Relaxed structures: Im-3m Na(110) on Fd-3m MgCu2(100)

6 cells of Na(110) on 3 of MgCu2(100), with [1-1-1] along [001]; the film is strained by +1.6% and −4.2% in the plane and +0.8% along its normal. The learned potential PET-MAD placed the film on the substrate, for up to three pairs of terminations. DFT then relaxed up to 6 Å on each side of the interface, with the rest of the substrate held and the rest of the film rigid, and the same atoms of each slab alone.

The interface (Cu42Mg21Na24), relaxed in r2SCAN+rVV10:
87
Lattice="4.9071 4.9071 0 -9.8142 4.9071 0 0 0 35.84" pbc="T T F"
Mg -7.361 4.9 6.837
Mg -2.454 4.9 6.837
Mg 2.453 4.9 6.837
Cu 0.003 1.243 7.6
Cu -4.905 3.662 7.599
Cu 0.002 3.662 7.599
Cu -4.904 6.15 7.6
Cu 0.003 6.15 7.6
Cu -4.905 8.569 7.599
Mg -2.457 2.449 8.474
Mg -7.364 7.356 8.474
Mg -2.457 7.356 8.474
Cu -8.591 4.904 9.311
Cu -6.135 4.904 9.303
Cu -3.684 4.904 9.311
Cu -1.228 4.904 9.303
Cu 1.223 4.904 9.311
Cu 3.679 4.904 9.303
Mg -0.003 2.451 10.182
Mg -4.91 7.359 10.182
Mg -0.003 7.359 10.182
Cu -7.361 3.681 11.032
Cu -2.453 3.681 11.032
Cu 2.454 3.681 11.032
Cu -7.36 6.128 11.033
Cu -2.453 6.128 11.033
Cu 2.455 6.128 11.033
Mg -4.909 4.906 11.897
Mg -0.002 4.906 11.897
Mg 4.905 4.906 11.897
Cu -3.68 2.454 12.74
Cu -1.227 2.454 12.74
Cu 1.227 2.454 12.74
Cu -6.134 7.361 12.74
Cu -3.68 7.361 12.74
Cu -1.227 7.361 12.74
Mg -7.36 4.906 13.61
Mg -2.455 4.907 13.612
Mg 2.451 4.907 13.61
Cu 0 1.229 14.469
Cu -4.909 3.678 14.478
Cu -0.008 3.677 14.473
Cu -4.902 6.137 14.473
Cu -0.001 6.137 14.477
Cu -4.909 8.585 14.47
Mg -2.465 2.453 15.302
Mg 2.452 2.454 15.296
Mg -2.446 7.361 15.302
Cu -8.593 4.912 16.181
Cu -6.127 4.912 16.186
Cu -3.687 4.912 16.193
Cu -1.224 4.902 16.193
Cu 1.216 4.902 16.187
Cu 3.682 4.902 16.181
Mg -0.002 2.437 17.08
Mg -4.909 7.377 17.081
Mg -0.002 7.359 17.133
Cu -2.453 1.261 17.816
Cu -2.464 3.633 17.828
Cu 2.447 3.639 17.825
Cu -7.358 6.178 17.824
Cu -2.447 6.182 17.828
Cu -2.457 8.554 17.817
Na -0.002 0.002 19.297
Na -0.052 4.807 19.282
Na -4.859 5 19.277
Na -2.639 2.333 20.421
Na -7.352 7.357 20.441
Na -2.274 7.471 20.421
Na -0.224 2.225 23.079
Na -4.63 7.652 23.081
Na -3.759 3.909 23.176
Na 2.237 4.712 23.164
Na -7.066 5.137 23.171
Na -1.01 6.038 23.196
Na 0.029 0.031 26.136
Na -3.242 1.667 26.136
Na 2.483 2.485 26.136
Na -6.514 3.303 26.136
Na -0.789 4.12 26.136
Na -4.06 5.756 26.136
Na -0.376 2.076 29.116
Na -3.647 3.712 29.116
Na 2.078 4.53 29.116
Na -6.918 5.347 29.116
Na -1.194 6.165 29.116
Na -4.465 7.801 29.116

The strained slab of Im-3m Na(110) alone (Na24), relaxed in r2SCAN+rVV10:
24
Lattice="4.9071 4.9071 0 -9.8142 4.9071 0 0 0 22.4" pbc="T T F"
Na -3.21 1.682 6.798
Na -6.486 3.312 6.785
Na -0.762 4.14 6.784
Na -9.76 4.941 6.787
Na -4.035 5.773 6.789
Na -7.308 7.397 6.776
Na -0.374 2.084 9.7
Na -3.634 3.741 9.7
Na 2.093 4.526 9.697
Na -6.916 5.343 9.694
Na -1.167 6.182 9.7
Na -4.472 7.804 9.702
Na 0.025 0.027 12.644
Na -3.247 1.663 12.644
Na 2.479 2.481 12.644
Na -6.518 3.299 12.644
Na -0.793 4.117 12.644
Na -4.064 5.752 12.644
Na -0.38 2.072 15.624
Na -3.651 3.708 15.624
Na 2.074 4.526 15.624
Na -6.923 5.343 15.624
Na -1.198 6.161 15.624
Na -4.469 7.797 15.624

The interface (Cu42Mg21Na24), relaxed in r2SCAN+rVV10:
87
Lattice="4.9071 4.9071 0 -9.8142 4.9071 0 0 0 35.84" pbc="T T F"
Cu -0.004 1.272 7.033
Cu -4.909 3.638 7.033
Cu -0.001 3.638 7.033
Cu -4.911 6.18 7.033
Cu -0.004 6.18 7.033
Cu -4.909 8.545 7.033
Mg -2.46 2.456 7.7
Mg 2.448 2.456 7.7
Mg -2.46 7.363 7.7
Cu -8.588 4.907 8.642
Cu -6.142 4.907 8.636
Cu -3.68 4.907 8.642
Cu -1.235 4.907 8.636
Cu 1.227 4.907 8.642
Cu 3.672 4.907 8.636
Mg -0.003 2.451 9.503
Mg -4.911 7.359 9.503
Mg -0.003 7.359 9.503
Cu -2.455 1.229 10.338
Cu -2.454 3.679 10.339
Cu 2.453 3.679 10.339
Cu -7.363 6.136 10.338
Cu -2.455 6.136 10.338
Cu -2.454 8.586 10.339
Mg -4.908 4.905 11.217
Mg -0.001 4.905 11.217
Mg 4.906 4.905 11.217
Cu -3.68 2.454 12.055
Cu -1.227 2.454 12.055
Cu 1.227 2.454 12.055
Cu -6.134 7.361 12.055
Cu -3.68 7.361 12.055
Cu -1.227 7.361 12.055
Mg -7.364 4.905 12.92
Mg -2.455 4.913 12.914
Mg 2.455 4.897 12.915
Cu 0.003 1.219 13.773
Cu -4.912 3.686 13.774
Cu -0.003 3.682 13.771
Cu -4.918 6.131 13.776
Cu 0.002 6.129 13.772
Cu -4.899 8.59 13.775
Mg -2.46 2.449 14.609
Mg -7.359 7.356 14.639
Mg -2.462 7.362 14.637
Cu -8.57 4.915 15.507
Cu -6.153 4.907 15.505
Cu -3.676 4.921 15.496
Cu -1.246 4.926 15.484
Cu 1.243 4.886 15.488
Cu 3.672 4.891 15.492
Mg -0.007 2.461 16.278
Mg -4.909 7.364 16.313
Mg -0.004 7.352 16.278
Cu -2.462 1.27 17.203
Cu -2.452 3.645 17.209
Cu 2.469 3.678 17.305
Cu -7.346 6.172 17.29
Cu -2.475 6.15 17.304
Cu -2.468 8.555 17.285
Mg -0.006 4.902 17.846
Mg 0.006 0.049 17.874
Mg -4.916 4.865 17.868
Na 0.802 2.656 19.768
Na -0.756 7.171 19.754
Na -4.935 7.358 19.756
Na -2.617 4.277 19.998
Na 2.621 5.588 19.992
Na -7.369 4.877 20.057
Na 0.286 0.353 22.797
Na -5.168 4.611 22.795
Na 2.795 2.822 22.884
Na -1.098 3.661 22.947
Na 1.141 6.234 22.946
Na -2.771 7.064 22.877
Na -1.608 0.887 25.828
Na 0.846 3.341 25.828
Na -3.244 4.159 25.828
Na -7.333 4.976 25.828
Na -0.79 6.612 25.828
Na -4.879 7.43 25.828
Na 0.437 0.482 28.807
Na 2.89 2.936 28.807
Na -1.199 3.754 28.807
Na -5.288 4.572 28.807
Na 1.255 6.207 28.807
Na -2.834 7.025 28.807
